Relaxed structures: CuIn2PS2

In CuIn2PS2, every In atom was replaced by Al or Tl. Each began in the structure of CuIn2PS2, and the atoms and the lattice relaxed within its symmetry.

CuIn2PS2 (I-4m2), relaxed in r2SCAN (our DFT code):
{"group": "I-4m2", "cell": {"a": 4.04, "c": 16.704}, "sites": [["Cu", "2a", 0, 0, 0], ["In", "4e", 0, 0, 0.3409], ["P", "2c", 0, 0.5, 0.25], ["S", "4f", 0, 0.5, 0.5699]]}

CuIn2PS2 (I-4m2), relaxed in PBEsol (our DFT code):
{"group": "I-4m2", "cell": {"a": 4.012, "c": 16.604}, "sites": [["Cu", "2a", 0, 0, 0], ["In", "4e", 0, 0, 0.3414], ["P", "2c", 0, 0.5, 0.25], ["S", "4f", 0, 0.5, 0.5682]]}

CuIn2PS2 (I-4m2), relaxed in WC (SIESTA):
{"group": "I-4m2", "cell": {"a": 4.046, "c": 16.66}, "sites": [["Cu", "2a", 0, 0, 0], ["In", "4e", 0, 0, 0.3414], ["P", "2c", 0, 0.5, 0.25], ["S", "4f", 0, 0.5, 0.5681]]}

CuAl2PS2 (I-4m2), relaxed in r2SCAN (our DFT code):
{"group": "I-4m2", "cell": {"a": 3.778, "c": 16.037}, "sites": [["Al", "4e", 0, 0, 0.3365], ["Cu", "2a", 0, 0, 0], ["P", "2c", 0, 0.5, 0.25], ["S", "4f", 0, 0.5, 0.5822]]}

CuAl2PS2 (I-4m2), relaxed in WC (SIESTA):
{"group": "I-4m2", "cell": {"a": 3.789, "c": 16.031}, "sites": [["Al", "4e", 0, 0, 0.3368], ["Cu", "2a", 0, 0, 0], ["P", "2c", 0, 0.5, 0.25], ["S", "4f", 0, 0.5, 0.5807]]}

CuTl2PS2 (I-4m2), relaxed in PBEsol (our DFT code):
{"group": "I-4m2", "cell": {"a": 4.089, "c": 16.882}, "sites": [["Cu", "2a", 0, 0, 0], ["P", "2c", 0, 0.5, 0.25], ["S", "4f", 0, 0.5, 0.5632], ["Tl", "4e", 0, 0, 0.3424]]}

CuTl2PS2 (I-4m2), relaxed in WC (SIESTA):
{"group": "I-4m2", "cell": {"a": 4.132, "c": 16.918}, "sites": [["Cu", "2a", 0, 0, 0], ["P", "2c", 0, 0.5, 0.25], ["S", "4f", 0, 0.5, 0.5629], ["Tl", "4e", 0, 0, 0.3427]]}

CuTl2PS2 (I-4m2), held on the lattice of CuIn2PS2, relaxed in r2SCAN (our DFT code):
{"group": "I-4m2", "cell": {"a": 4.04, "c": 16.706}, "sites": [["Cu", "2a", 0, 0, 0], ["P", "2c", 0, 0.5, 0.25], ["S", "4f", 0, 0.5, 0.564], ["Tl", "4e", 0, 0, 0.3422]]}

CuTl2PS2 (I-4m2), held on the lattice of CuIn2PS2, relaxed in PBEsol (our DFT code):
{"group": "I-4m2", "cell": {"a": 4.012, "c": 16.604}, "sites": [["Cu", "2a", 0, 0, 0], ["P", "2c", 0, 0.5, 0.25], ["S", "4f", 0, 0.5, 0.5629], ["Tl", "4e", 0, 0, 0.3425]]}

CuTl2PS2 (I-4m2), held on the lattice of CuIn2PS2, relaxed in WC (SIESTA):
{"group": "I-4m2", "cell": {"a": 4.047, "c": 16.66}, "sites": [["Cu", "2a", 0, 0, 0], ["P", "2c", 0, 0.5, 0.25], ["S", "4f", 0, 0.5, 0.5627], ["Tl", "4e", 0, 0, 0.3428]]}
